Relaxed structures from a DFT study of one added water molecule (whole or as two hydroxyls) in amorphous In-Ga oxide (In:Ga = 2:1)

They can include metastable forms and reference structures, such as a clean host or a free molecule. Learned potentials proposed many of the starting structures, and made any amorphous part.

A periodic cell (Ga24H2In48O109), relaxed in r2SCAN:
183
Lattice="13.1928 0 0 0 13.1928 0 0 0 13.1928" pbc="T T T"
O 4.408 10.427 0.009
O 12.448 8.092 0.118
O 9.309 3.291 0.159
In 11.4 12.178 0.205
O 3.973 2.795 0.253
In 8.319 9.246 0.333
In 4.726 7.088 0.385
Ga 0.32 1.714 0.496
O 6.626 2.615 0.622
In 3.169 12.009 0.613
In 8.091 12.337 0.711
O 9.602 0.555 0.825
Ga 10.945 7.084 0.902
O 6.626 8.032 0.855
In 0.475 9.703 0.954
O 1.73 0.342 1.105
Ga 10.726 4.208 1.234
O 5.542 5.394 1.265
In 7.527 6.12 1.311
O 4.596 0.281 1.411
Ga 5.245 3.652 1.351
O 12.326 0.654 1.541
O 1.426 2.936 1.512
O 7.15 10.706 1.562
O 9.653 5.81 1.685
In 8.377 2.141 1.814
O 3.809 8.25 1.797
In 5.314 9.679 1.813
O 1.884 10.916 1.93
O 12.133 10.968 1.852
O 12.219 5.124 2.147
O 1.045 7.78 2.083
In 3.067 1.658 2.236
O 9.118 8.93 2.226
O 10.325 2.817 2.418
O 7.365 0.279 2.452
Ga 0.442 4.04 2.599
O 11.332 7.711 2.646
In 0.519 12.607 2.702
O 4.336 11.323 2.812
O 4.348 3.219 2.923
In 10.846 9.813 3.028
Ga 5.613 12.753 2.958
Ga 11.433 1.566 3.213
O 7.35 3.169 3.33
O 7.436 6.407 3.332
O 1.537 5.226 3.494
In 2.669 7.734 3.528
In 12.956 6.734 3.591
O 12.809 2.794 3.683
In 9.591 6.481 3.707
In 7.931 9.841 3.736
O 5.99 8.944 3.817
Ga 2.746 10.9 3.777
O 9.45 11.296 3.77
O 2.12 0.828 3.957
O 4.825 0.872 4.033
O 4.214 6.404 3.984
Ga 5.928 7.046 4.121
O 12.375 0.211 4.218
Ga 5.782 2.513 4.234
O 6.598 11.717 4.278
O 9.805 1.366 4.414
O 1.054 11.401 4.361
In 8.351 12.963 4.429
O 9.523 4.574 4.531
In 3.311 4.589 4.561
O 3.198 9.384 4.727
Ga 8.603 2.962 4.76
O 11.822 9.694 4.842
O 9.093 8.134 4.889
O 11.438 6.434 5.137
O 1.063 7.515 5.064
O 5.229 3.936 5.246
Ga 3.417 0.409 5.302
O 7.143 1.609 5.286
In 0.623 1.883 5.267
In 5.415 10.405 5.435
O 3.59 11.764 5.441
In 12.457 11.557 5.478
O 2.323 3.16 5.717
O 6.373 6.918 5.933
In 10.973 4.5 5.975
O 7.427 9.722 6.072
In 10.834 8.339 6.162
Ga 7.84 7.93 6.344
O 12.108 2.67 6.361
O 9.277 2.992 6.523
In 10.388 1.126 6.572
O 8.703 12.919 6.57
O 4.353 1.185 6.706
O 1.706 0.775 6.778
In 2.513 10.501 6.835
In 5.545 5.101 6.876
O 3.62 6.025 6.872
Ga 0.813 7.551 6.864
O 11.84 12.904 6.945
In 6.423 0.709 7.016
O 4.563 9.701 7.217
Ga 2.936 2.298 7.347
O 10.354 10.175 7.273
O 0.505 10.993 7.262
O 6.292 11.827 7.281
O 9.212 7.545 7.512
In 8.414 11.038 7.478
O 12.366 8.134 7.637
O 0.754 5.974 7.842
O 2.066 8.612 7.83
O 7.238 4.729 7.942
In 4.129 7.77 7.875
O 4.166 3.697 7.989
O 11.135 4.805 8.004
In 0.421 12.957 8.16
O 1.435 3.139 8.413
In 12.256 3.093 8.464
In 8.659 3.225 8.514
In 2.475 5.013 8.482
In 11.978 10.145 8.521
Ga 5.126 11.13 8.534
O 3.348 11.731 8.516
O 7.078 1.765 8.666
O 10.291 1.833 8.65
O 5.946 7.153 8.7
O 8.007 9.727 9.135
In 12.339 6.118 9.182
Ga 9.294 8.233 9.221
O 12.778 1.331 9.354
O 3.405 1.524 9.494
Ga 7.061 5.716 9.494
O 3.096 6.843 9.625
O 12.252 11.918 9.642
H 2.696 10.763 9.732
In 4.838 3.076 9.833
O 8.966 12.306 9.874
O 5.536 12.579 9.855
In 10.845 0.301 9.951
O 5.037 9.966 9.972
Ga 3.502 12.941 9.997
O 10.68 7.024 10.073
In 1.683 8.389 10.132
O 1.541 12.881 10.141
In 1.417 1.926 10.18
O 8.518 4.473 10.23
O 13.072 9.557 10.216
O 12.544 4.234 10.29
O 8.064 7.176 10.254
In 6.404 8.494 10.338
O 10.306 9.572 10.255
In 7.375 0.521 10.373
O 5.663 4.937 10.474
O 2.265 10.383 10.535
O 3.105 4.237 10.625
Ga 8.893 10.684 10.794
Ga 0.542 11.332 10.825
O 0.265 7.013 10.883
Ga 4.113 5.958 10.955
O 6.087 2.157 11.18
O 8.912 1.732 11.261
In 11.711 8.4 11.38
In 9.41 6.045 11.537
O 5.053 7.455 11.578
In 5.484 11.231 11.635
O 7.371 9.966 11.71
O 11.395 0.483 11.934
O 3.856 12.873 11.899
In 7.652 3.452 11.961
O 1.171 2.286 12.131
Ga 12.438 4.324 12.085
O 6.776 12.84 12.354
O 7.73 5.455 12.593
O 1.861 8.805 12.589
O 13.177 11.22 12.581
Ga 10.23 1.765 12.655
In 2.423 3.918 12.67
O 3.127 5.979 12.704
In 5.244 1.143 12.806
O 11.106 5.488 12.766
O 9.82 7.878 12.767
H 2.77 9.108 12.783
O 9.553 11.099 12.768
O 0.665 4.95 13.042
O 11.89 2.894 13.189
In 1.14 6.903 13.174

A periodic cell (Ga24H2In48O109), relaxed in HSE06:
183
Lattice="13.1928 0 0 0 13.1928 0 0 0 13.1928" pbc="T T T"
In 1.15 6.906 0.006
O 4.429 10.445 0.023
O 12.45 8.086 0.099
O 3.969 2.814 0.232
O 9.301 3.285 0.182
In 11.388 12.167 0.182
In 8.324 9.247 0.338
In 4.742 7.077 0.399
Ga 0.313 1.719 0.48
O 6.621 2.613 0.628
In 3.194 12.013 0.639
In 8.082 12.331 0.719
O 9.573 0.558 0.823
Ga 10.939 7.085 0.9
O 6.64 8.027 0.857
In 0.465 9.706 0.924
O 1.738 0.337 1.117
Ga 10.717 4.199 1.241
Ga 5.238 3.65 1.34
O 5.56 5.387 1.266
In 7.538 6.126 1.306
O 4.593 0.309 1.42
O 12.325 0.639 1.497
O 1.415 2.932 1.498
O 7.146 10.699 1.56
O 9.657 5.809 1.702
In 8.369 2.13 1.819
O 3.837 8.237 1.806
In 5.317 9.68 1.814
O 12.125 10.954 1.828
O 1.877 10.906 1.897
O 12.22 5.109 2.144
O 1.057 7.766 2.077
In 3.05 1.66 2.231
O 9.125 8.943 2.226
O 10.324 2.796 2.42
O 7.367 0.265 2.466
Ga 0.435 4.025 2.597
O 11.344 7.718 2.633
In 0.498 12.59 2.654
O 4.326 11.337 2.795
O 4.343 3.205 2.91
In 10.843 9.819 3.022
Ga 5.614 12.756 2.966
Ga 11.431 1.554 3.214
O 7.436 6.404 3.323
O 7.365 3.132 3.355
O 1.539 5.201 3.477
In 2.677 7.734 3.524
In 12.956 6.73 3.573
O 12.815 2.771 3.676
In 9.587 6.459 3.717
In 7.927 9.832 3.725
O 5.996 8.939 3.819
Ga 2.743 10.902 3.767
O 9.425 11.284 3.761
O 2.142 0.866 3.977
O 4.209 6.4 4.001
O 4.846 0.867 4.053
Ga 5.93 7.037 4.123
O 12.369 0.188 4.166
Ga 5.798 2.498 4.251
O 1.057 11.426 4.313
O 6.587 11.705 4.283
O 9.802 1.353 4.433
In 8.349 12.946 4.442
In 3.317 4.559 4.5
O 9.528 4.56 4.55
O 3.198 9.387 4.698
Ga 8.62 2.941 4.777
O 11.796 9.732 4.84
O 9.098 8.117 4.887
O 1.066 7.491 5.046
O 11.436 6.426 5.116
O 5.21 3.921 5.242
Ga 3.426 0.409 5.3
O 7.144 1.597 5.324
In 0.635 1.905 5.266
In 5.416 10.395 5.435
In 12.488 11.575 5.448
O 3.582 11.761 5.446
O 2.312 3.198 5.717
O 6.39 6.893 5.927
In 10.983 4.498 5.974
In 10.835 8.345 6.147
O 7.423 9.708 6.069
Ga 7.845 7.919 6.337
O 12.113 2.675 6.359
O 9.285 2.988 6.543
In 10.382 1.118 6.584
O 8.736 12.882 6.559
O 4.333 1.187 6.719
O 1.689 0.807 6.785
Ga 0.826 7.557 6.849
In 5.53 5.083 6.867
O 3.651 6.041 6.933
In 2.538 10.522 6.87
O 11.861 12.916 6.902
In 6.396 0.707 7.033
O 4.569 9.708 7.219
O 0.528 11.019 7.239
Ga 2.922 2.329 7.329
O 10.347 10.151 7.296
O 6.302 11.834 7.296
O 9.213 7.558 7.51
In 8.414 11.016 7.455
O 12.381 8.163 7.584
O 2.077 8.625 7.814
O 0.777 6.014 7.876
In 4.144 7.786 7.904
O 4.157 3.686 8.008
O 7.202 4.712 7.952
O 11.184 4.813 7.981
In 0.41 12.971 8.142
O 1.444 3.152 8.433
In 12.252 3.089 8.463
In 8.635 3.209 8.519
In 2.483 5.028 8.496
In 11.999 10.15 8.483
O 3.37 11.727 8.543
Ga 5.147 11.139 8.555
O 7.116 1.72 8.664
O 10.293 1.827 8.658
O 5.957 7.187 8.722
O 8.021 9.75 9.138
In 12.345 6.105 9.193
Ga 9.296 8.245 9.219
O 12.78 1.333 9.344
Ga 7.049 5.72 9.491
O 3.404 1.53 9.566
O 3.098 6.876 9.641
O 12.249 11.921 9.606
H 2.7 10.754 9.747
In 10.846 0.294 9.948
In 4.797 3.104 9.874
O 8.975 12.327 9.933
O 5.542 12.583 9.878
O 5.069 9.978 9.989
Ga 3.505 12.942 10.021
O 10.685 7.021 10.067
In 1.658 8.387 10.099
O 1.534 12.869 10.126
In 1.409 1.907 10.176
O 8.504 4.474 10.22
O 8.069 7.179 10.247
O 13.055 9.559 10.184
O 12.513 4.233 10.293
O 10.297 9.56 10.28
In 7.375 0.528 10.394
In 6.414 8.495 10.363
O 5.641 4.961 10.468
O 2.241 10.364 10.522
O 3.094 4.278 10.629
Ga 8.893 10.682 10.793
Ga 0.53 11.328 10.803
O 0.253 7.028 10.857
Ga 4.107 5.989 10.968
O 6.078 2.176 11.181
O 8.888 1.756 11.279
In 11.717 8.394 11.364
In 9.405 6.055 11.527
O 5.067 7.462 11.603
In 5.495 11.237 11.649
O 7.382 9.968 11.719
O 11.36 0.478 11.927
O 3.861 12.865 11.918
In 7.659 3.453 11.967
O 1.171 2.288 12.12
Ga 12.421 4.333 12.086
O 6.768 12.849 12.371
O 13.142 11.206 12.549
O 7.752 5.445 12.599
O 1.85 8.799 12.594
Ga 10.211 1.762 12.663
In 2.413 3.925 12.655
O 3.132 5.984 12.722
In 5.239 1.152 12.806
O 11.088 5.487 12.768
O 9.811 7.871 12.775
H 2.755 9.099 12.783
O 9.547 11.1 12.8
O 0.667 4.966 13.006
O 11.882 2.897 13.18

A periodic cell (Ga24H2In48O109), relaxed in r2SCAN:
183
Lattice="13.1928 0 0 0 13.1928 0 0 0 13.1928" pbc="T T T"
O 4.533 10.483 0.016
O 9.307 3.278 0.127
In 1.179 6.917 0.097
O 12.382 8.082 0.127
O 3.975 2.799 0.237
In 4.683 7.156 0.349
In 8.322 9.256 0.332
In 11.363 12.208 0.265
Ga 0.331 1.71 0.481
O 6.626 2.644 0.608
In 3.219 11.991 0.648
In 8.116 12.345 0.739
O 9.635 0.558 0.828
O 6.617 8.051 0.823
In 0.536 9.7 0.845
Ga 10.908 7.111 0.893
O 1.747 0.339 1.101
Ga 10.734 4.23 1.207
O 5.507 5.437 1.243
Ga 5.238 3.69 1.322
In 7.499 6.135 1.284
O 4.623 0.296 1.406
O 12.336 0.668 1.536
O 1.429 2.953 1.49
O 7.176 10.714 1.575
O 9.638 5.814 1.656
In 8.378 2.16 1.795
O 3.832 8.259 1.835
In 5.335 9.684 1.827
O 12.171 10.957 1.848
O 1.895 10.908 1.917
O 12.229 5.132 2.122
O 1.044 7.779 2.124
In 3.073 1.659 2.223
O 9.136 8.931 2.216
O 10.335 2.827 2.38
O 7.381 0.296 2.454
Ga 0.438 4.042 2.592
O 11.311 7.689 2.663
In 0.528 12.573 2.672
O 4.333 11.339 2.81
O 4.355 3.226 2.9
In 10.879 9.804 3.007
Ga 5.627 12.756 2.958
Ga 11.44 1.568 3.184
O 7.353 3.187 3.31
O 7.435 6.407 3.31
O 1.536 5.225 3.484
In 2.682 7.74 3.547
In 12.959 6.742 3.598
O 12.805 2.799 3.67
In 9.589 6.493 3.682
In 7.957 9.844 3.739
O 9.471 11.303 3.74
O 6.021 8.941 3.812
Ga 2.755 10.889 3.798
O 2.137 0.819 3.946
O 4.837 0.875 4.026
O 4.219 6.397 3.995
Ga 5.932 7.043 4.108
O 12.394 0.21 4.186
Ga 5.793 2.517 4.211
O 6.603 11.712 4.277
O 9.818 1.374 4.378
O 1.063 11.391 4.352
In 8.364 12.962 4.418
In 3.316 4.573 4.518
O 9.546 4.58 4.486
Ga 8.615 2.974 4.723
O 3.267 9.379 4.725
O 11.831 9.691 4.836
O 9.089 8.138 4.881
O 11.451 6.441 5.149
O 1.072 7.539 5.066
In 0.62 1.854 5.235
O 5.223 3.92 5.239
Ga 3.432 0.4 5.289
O 7.158 1.612 5.257
In 5.404 10.381 5.427
In 12.47 11.555 5.459
O 3.587 11.758 5.463
O 2.319 3.152 5.672
In 10.992 4.496 5.933
O 6.371 6.918 5.923
O 7.428 9.726 6.084
In 10.833 8.347 6.153
O 12.122 2.677 6.34
Ga 7.837 7.932 6.338
In 10.394 1.139 6.537
O 9.28 3.003 6.48
O 8.735 12.923 6.547
O 4.354 1.187 6.698
O 1.7 0.775 6.771
In 5.532 5.095 6.861
O 3.62 6.024 6.875
Ga 0.826 7.564 6.866
In 2.536 10.553 6.947
O 11.86 12.933 6.89
In 6.436 0.74 6.996
Ga 2.925 2.306 7.292
O 4.583 9.723 7.254
O 10.371 10.187 7.258
O 0.5 11.015 7.278
O 6.337 11.86 7.276
O 9.219 7.547 7.495
In 8.436 11.048 7.478
O 12.366 8.143 7.648
O 0.73 5.953 7.779
O 7.238 4.758 7.915
In 4.118 7.774 7.87
O 2.068 8.621 7.854
O 4.151 3.671 7.985
O 11.072 4.777 7.977
In 0.383 12.986 8.145
O 1.437 3.138 8.369
In 12.258 3.089 8.44
In 8.683 3.274 8.468
In 2.455 5.014 8.458
In 11.996 10.149 8.514
Ga 5.168 11.207 8.529
O 3.403 11.784 8.513
O 7.12 1.788 8.636
O 10.313 1.869 8.605
O 5.933 7.178 8.703
In 12.269 6.123 9.087
O 8.056 9.718 9.147
Ga 9.306 8.216 9.213
O 12.801 1.341 9.373
Ga 7.032 5.713 9.481
O 3.374 1.455 9.566
O 3.069 6.805 9.619
O 12.083 11.976 9.605
In 4.793 3.045 9.839
O 8.951 12.3 9.851
O 5.607 12.581 9.884
In 10.745 0.392 9.989
O 10.633 7.028 10.05
O 5.12 10.019 9.981
Ga 3.416 12.854 10.048
In 1.427 1.988 10.164
O 12.551 4.235 10.247
O 8.5 4.467 10.214
O 8.05 7.161 10.235
In 1.647 8.322 10.193
O 10.384 9.587 10.239
O 0.04 9.726 10.213
O 1.475 12.741 10.15
In 7.394 0.545 10.343
O 5.627 4.926 10.442
In 6.433 8.489 10.351
H 3.802 9.957 10.403
O 3.066 4.192 10.61
O 0.112 7.037 10.717
O 2.825 10.035 10.763
Ga 8.946 10.685 10.786
Ga 0.254 11.514 10.845
Ga 4.098 5.943 10.95
O 9.005 1.702 11.206
O 6.107 2.163 11.159
In 11.747 8.397 11.358
In 9.39 6.051 11.528
O 5.028 7.476 11.536
H 2.818 9.71 11.706
O 7.41 9.979 11.697
In 5.617 11.308 11.675
O 11.438 0.48 11.942
In 7.664 3.448 11.94
O 3.869 12.848 11.906
Ga 12.426 4.36 12.04
O 1.195 2.256 12.126
O 6.84 12.921 12.38
O 1.734 8.721 12.537
O 7.707 5.448 12.574
O 13.121 11.293 12.606
Ga 10.279 1.778 12.661
In 2.409 3.915 12.67
O 11.08 5.478 12.74
O 3.157 5.944 12.693
O 9.773 7.874 12.744
In 5.247 1.165 12.797
O 9.563 11.11 12.765
O 0.666 4.997 12.966
O 11.908 2.914 13.16

A periodic cell (Ga24H2In48O109), relaxed in HSE06:
183
Lattice="13.1928 0 0 0 13.1928 0 0 0 13.1928" pbc="T T T"
O 12.434 8.078 0.077
O 4.571 10.524 0.064
O 3.965 2.823 0.2
O 9.303 3.273 0.16
In 11.391 12.169 0.232
In 4.659 7.181 0.333
In 8.335 9.256 0.349
Ga 0.333 1.71 0.471
O 6.619 2.646 0.609
In 3.222 11.988 0.645
In 8.107 12.342 0.732
O 9.604 0.559 0.836
O 6.631 8.057 0.81
Ga 10.936 7.087 0.872
In 0.499 9.662 1.045
O 1.748 0.351 1.079
Ga 10.701 4.218 1.236
O 5.495 5.44 1.167
Ga 5.227 3.696 1.294
In 7.481 6.15 1.261
O 4.603 0.315 1.405
O 12.343 0.644 1.517
O 1.422 2.95 1.471
O 7.197 10.715 1.589
O 9.629 5.818 1.664
In 8.363 2.145 1.798
In 5.362 9.692 1.837
O 3.918 8.235 1.884
O 12.15 10.95 1.867
O 1.896 10.97 1.951
O 12.206 5.109 2.127
O 1.031 7.811 2.143
In 3.066 1.674 2.191
O 9.124 8.941 2.244
O 10.318 2.806 2.406
O 7.378 0.282 2.463
Ga 0.434 4.037 2.573
O 11.32 7.707 2.618
In 0.549 12.621 2.681
O 4.357 11.342 2.819
O 4.358 3.219 2.871
In 10.85 9.81 3.029
Ga 5.632 12.756 2.957
Ga 11.44 1.563 3.192
O 7.378 3.149 3.337
O 7.41 6.397 3.286
O 1.537 5.198 3.463
In 12.955 6.738 3.541
In 2.677 7.744 3.519
O 12.819 2.782 3.654
In 9.566 6.477 3.677
O 6.029 8.946 3.831
In 7.949 9.845 3.753
Ga 2.76 10.901 3.786
O 9.452 11.293 3.779
O 2.153 0.854 3.937
O 4.859 0.878 4.026
O 4.204 6.399 4.005
Ga 5.919 7.046 4.103
O 12.399 0.215 4.18
Ga 5.814 2.501 4.211
O 6.604 11.718 4.297
O 9.821 1.359 4.414
O 1.073 11.43 4.353
In 8.362 12.957 4.438
In 3.316 4.563 4.475
O 9.532 4.582 4.527
Ga 8.638 2.952 4.749
O 3.247 9.386 4.699
O 11.805 9.721 4.849
O 9.085 8.105 4.89
O 1.066 7.477 5.024
O 11.451 6.439 5.114
In 0.628 1.888 5.237
O 5.207 3.901 5.212
Ga 3.45 0.411 5.261
O 7.158 1.606 5.301
In 5.407 10.387 5.42
In 12.497 11.572 5.441
O 3.593 11.769 5.45
O 2.314 3.181 5.674
In 10.997 4.507 5.941
O 6.369 6.9 5.919
In 10.827 8.335 6.143
O 7.421 9.707 6.085
O 12.123 2.682 6.342
Ga 7.833 7.913 6.347
O 9.302 2.997 6.514
In 10.396 1.126 6.563
O 8.75 12.9 6.555
O 4.338 1.185 6.689
O 1.674 0.81 6.779
In 5.556 5.034 6.834
Ga 0.794 7.559 6.793
O 3.677 5.994 6.867
In 2.562 10.592 6.932
O 11.858 12.911 6.891
In 6.407 0.722 7.013
O 4.591 9.723 7.237
Ga 2.917 2.318 7.277
O 10.329 10.146 7.279
O 0.526 11.035 7.27
O 6.331 11.854 7.304
O 9.219 7.554 7.509
In 8.411 11.031 7.453
O 12.387 8.185 7.596
O 2.103 8.615 7.696
In 4.216 7.754 7.784
O 7.243 4.743 7.908
O 0.795 6.074 7.912
O 4.167 3.643 7.987
O 11.191 4.815 7.957
In 0.387 12.99 8.144
In 12.266 3.091 8.444
O 1.453 3.169 8.388
In 2.507 5.019 8.44
In 8.654 3.233 8.487
In 11.977 10.199 8.459
O 3.421 11.797 8.5
O 7.133 1.745 8.64
O 10.326 1.862 8.633
Ga 5.169 11.181 8.566
O 6.011 7.229 8.685
O 8.049 9.755 9.149
In 12.319 6.106 9.172
Ga 9.318 8.259 9.209
O 12.822 1.352 9.364
Ga 7.064 5.737 9.458
O 3.154 6.822 9.525
O 3.379 1.462 9.605
O 12.128 11.973 9.603
In 1.631 8.33 9.776
In 4.78 3.067 9.863
O 8.968 12.335 9.923
O 5.604 12.583 9.9
In 10.777 0.367 9.99
O 5.082 10.018 10.021
Ga 3.43 12.852 10.047
O 10.717 7.068 10.076
O 13.167 9.672 10.126
O 1.487 12.725 10.147
In 1.439 1.974 10.161
O 8.517 4.482 10.196
O 8.091 7.187 10.232
O 12.527 4.253 10.278
In 6.441 8.518 10.346
O 10.352 9.601 10.254
In 7.386 0.545 10.372
O 5.636 4.952 10.383
H 3.502 9.904 10.516
O 3.085 4.232 10.601
O 2.547 9.893 10.741
O 0.283 7.111 10.804
Ga 8.929 10.702 10.8
Ga 0.333 11.422 10.822
Ga 4.129 5.987 10.905
O 8.963 1.738 11.238
O 6.099 2.185 11.166
In 11.761 8.48 11.35
In 9.411 6.081 11.522
O 5.095 7.456 11.543
O 7.418 9.985 11.712
In 5.592 11.29 11.673
O 11.401 0.472 11.948
In 7.686 3.455 11.939
O 3.863 12.84 11.91
O 1.158 2.312 12.103
Ga 12.419 4.316 12.079
H 2.274 9.313 12.105
O 6.818 12.912 12.389
In 2.41 3.952 12.642
O 7.755 5.441 12.57
O 3.123 6.013 12.61
O 13.073 11.16 12.56
Ga 10.249 1.761 12.679
O 11.082 5.476 12.745
In 5.241 1.164 12.793
O 9.802 7.888 12.761
O 9.566 11.109 12.799
In 1.126 6.962 12.939
O 1.934 8.843 12.928
O 0.662 5.005 12.967
O 11.89 2.892 13.18
